Relaxed surfaces of Pt3Ag (Pm-3m)

Miller indices refer to the conventional cell with roughly a = 4.0 Å. A slab's termination, or an adsorbate's site, needn't be the most stable one. Unless it was free, the lattice is the bulk crystal's, which may come from another functional.

A (111) slab (4 Ag and 12 Pt atoms), relaxed in RPBE:
16
Lattice="5.6959 0 0 2.848 4.9328 0 0 0 21.376" pbc="T T F"
Ag 0 0 6.947
Pt 2.848 0.014 7.277
Pt 1.436 2.46 7.277
Pt 4.26 2.46 7.277
Pt 1.398 0.807 9.533
Pt 4.298 0.807 9.533
Pt 2.848 3.319 9.533
Ag 5.696 3.289 9.556
Ag 2.848 1.644 11.82
Pt 5.696 1.614 11.843
Pt 4.246 4.126 11.843
Pt 7.146 4.126 11.843
Pt 4.284 2.473 14.099
Pt 7.108 2.473 14.099
Pt 5.696 4.919 14.099
Ag 0 0 14.429

A (111) slab with O added as an adsorbate (4 Ag, 1 O and 12 Pt atoms), relaxed in RPBE with the first 8 atoms held:
17
Lattice="5.6959 0 0 2.848 4.9328 0 0 0 21.376" pbc="T T F"
Ag 0 0 5.697
Pt 2.848 0.014 6.027
Pt 1.436 2.46 6.027
Pt 4.26 2.46 6.027
Pt 1.398 0.807 8.283
Pt 4.298 0.807 8.283
Pt 2.848 3.319 8.283
Ag 5.696 3.289 8.306
Ag 2.848 1.644 10.616
Pt 5.696 1.63 10.585
Pt 4.259 4.118 10.585
Pt 7.132 4.118 10.585
Pt 4.339 2.505 12.94
Pt 7.052 2.505 12.94
Pt 5.696 4.855 12.94
Ag 0 0 13.109
O 2.848 1.644 14.057

A (111) slab with O added as an adsorbate (4 Ag, 1 O and 12 Pt atoms), relaxed in RPBE with the first 8 atoms held:
17
Lattice="5.6959 0 0 2.848 4.9328 0 0 0 21.376" pbc="T T F"
Ag 0 0 5.697
Pt 2.848 0.014 6.027
Pt 1.436 2.46 6.027
Pt 4.26 2.46 6.027
Pt 1.398 0.807 8.283
Pt 4.298 0.807 8.283
Pt 2.848 3.319 8.283
Ag 5.696 3.289 8.306
Ag 2.848 1.644 10.6
Pt 5.696 1.626 10.582
Pt 4.256 4.12 10.582
Pt 7.136 4.12 10.582
Pt 2.848 0.091 12.939
Pt 1.503 2.421 12.939
Pt 4.193 2.421 12.939
Ag 0 0 13.093
O 5.696 3.289 14.013

A (111) slab with CO added as an adsorbate (4 Ag, 1 C, 1 O and 12 Pt atoms), relaxed in RPBE with the first 8 atoms held:
18
Lattice="5.6959 0 0 2.848 4.9328 0 0 0 21.376" pbc="T T F"
Ag 0 0 5.697
Pt 2.848 0.014 6.027
Pt 1.436 2.46 6.027
Pt 4.26 2.46 6.027
Pt 1.398 0.807 8.283
Pt 4.298 0.807 8.283
Pt 2.848 3.319 8.283
Ag 5.696 3.289 8.306
Ag 2.847 1.644 10.601
Pt 5.695 1.62 10.593
Pt 4.251 4.123 10.593
Pt 7.14 4.123 10.593
Pt 4.305 2.486 12.925
Pt 7.084 2.486 12.925
Pt 5.695 4.893 12.925
Ag 5.695 0 13.167
C 2.847 1.644 14.205
O 2.846 1.644 15.403

A (111) slab with CO added as an adsorbate (4 Ag, 1 C, 1 O and 12 Pt atoms), relaxed in RPBE with the first 8 atoms held:
18
Lattice="5.6959 0 0 2.848 4.9328 0 0 0 21.376" pbc="T T F"
Ag 0 0 5.697
Pt 2.848 0.014 6.027
Pt 1.436 2.46 6.027
Pt 4.26 2.46 6.027
Pt 1.398 0.807 8.283
Pt 4.298 0.807 8.283
Pt 2.848 3.319 8.283
Ag 5.696 3.289 8.306
Ag 2.849 1.644 10.595
Pt 5.697 1.622 10.585
Pt 4.254 4.121 10.585
Pt 7.139 4.121 10.585
Pt 2.85 0.032 12.936
Pt 1.455 2.447 12.937
Pt 4.244 2.447 12.937
Ag 2.85 4.931 13.11
C 5.696 3.285 14.202
O 5.697 3.286 15.401

A (111) slab with CO added as an adsorbate (4 Ag, 1 C, 1 O and 12 Pt atoms), relaxed in RPBE with the first 8 atoms held:
18
Lattice="5.6959 0 0 2.848 4.9328 0 0 0 21.376" pbc="T T F"
Ag 0 0 5.697
Pt 2.848 0.014 6.027
Pt 1.436 2.46 6.027
Pt 4.26 2.46 6.027
Pt 1.398 0.807 8.283
Pt 4.298 0.807 8.283
Pt 2.848 3.319 8.283
Ag 5.696 3.289 8.306
Ag 2.828 1.632 10.578
Pt 5.645 1.616 10.602
Pt 4.222 4.08 10.602
Pt 7.119 4.11 10.581
Pt 7.05 2.429 12.82
Pt 5.628 4.892 12.821
Pt 4.237 2.447 13.034
Ag 8.479 4.896 13.118
C 4.021 2.319 14.876
O 3.932 2.266 16.029

A (111) slab with O2H added as an adsorbate (4 Ag, 1 H, 2 O and 12 Pt atoms), relaxed in RPBE with the first 8 atoms held:
19
Lattice="5.6959 0 0 2.848 4.9328 0 0 0 21.376" pbc="T T F"
Ag 0 0 5.697
Pt 2.848 0.014 6.027
Pt 1.436 2.46 6.027
Pt 4.26 2.46 6.027
Pt 1.398 0.807 8.283
Pt 4.298 0.807 8.283
Pt 2.848 3.319 8.283
Ag 5.696 3.289 8.306
Pt 5.705 1.612 10.565
Ag 2.852 1.651 10.574
Pt 4.246 4.139 10.564
Pt 7.1 4.103 10.675
Pt 4.438 2.569 12.778
Pt 3.026 0.078 12.927
Pt 1.569 2.597 12.925
Ag 0.124 0.077 13.107
O 2.35 1.351 14.534
O 1.295 0.79 15.496
H 1.858 0.15 15.977

A (111) slab with O2H added as an adsorbate (4 Ag, 1 H, 2 O and 12 Pt atoms), relaxed in RPBE with the first 8 atoms held:
19
Lattice="5.6959 0 0 2.848 4.9328 0 0 0 21.376" pbc="T T F"
Ag 0 0 5.697
Pt 2.848 0.014 6.027
Pt 1.436 2.46 6.027
Pt 4.26 2.46 6.027
Pt 1.398 0.807 8.283
Pt 4.298 0.807 8.283
Pt 2.848 3.319 8.283
Ag 5.696 3.289 8.306
Ag 2.828 1.64 10.565
Pt 5.661 1.648 10.64
Pt 4.22 4.11 10.575
Pt 7.129 4.113 10.575
Pt 5.651 4.831 12.782
Pt 1.363 2.362 12.883
Pt 4.239 2.387 12.941
Ag 8.493 4.86 13.092
O 3.775 2.545 14.914
O 2.307 2.419 15.132
H 2.243 1.477 15.399

A (111) slab with O2H added as an adsorbate (4 Ag, 1 H, 2 O and 12 Pt atoms), relaxed in RPBE with the first 8 atoms held:
19
Lattice="5.6959 0 0 2.848 4.9328 0 0 0 21.376" pbc="T T F"
Ag 0 0 5.697
Pt 2.848 0.014 6.027
Pt 1.436 2.46 6.027
Pt 4.26 2.46 6.027
Pt 1.398 0.807 8.283
Pt 4.298 0.807 8.283
Pt 2.848 3.319 8.283
Ag 5.696 3.289 8.306
Ag 2.854 1.648 10.593
Pt 5.707 1.606 10.558
Pt 4.244 4.139 10.558
Pt 7.093 4.095 10.695
Pt 4.469 2.58 12.785
Pt 3.052 0.08 12.963
Pt 1.595 2.603 12.963
Ag 0.143 0.082 13.087
O 2.061 1.19 14.551
H 3.627 2.094 15.233
O 2.868 1.656 15.688
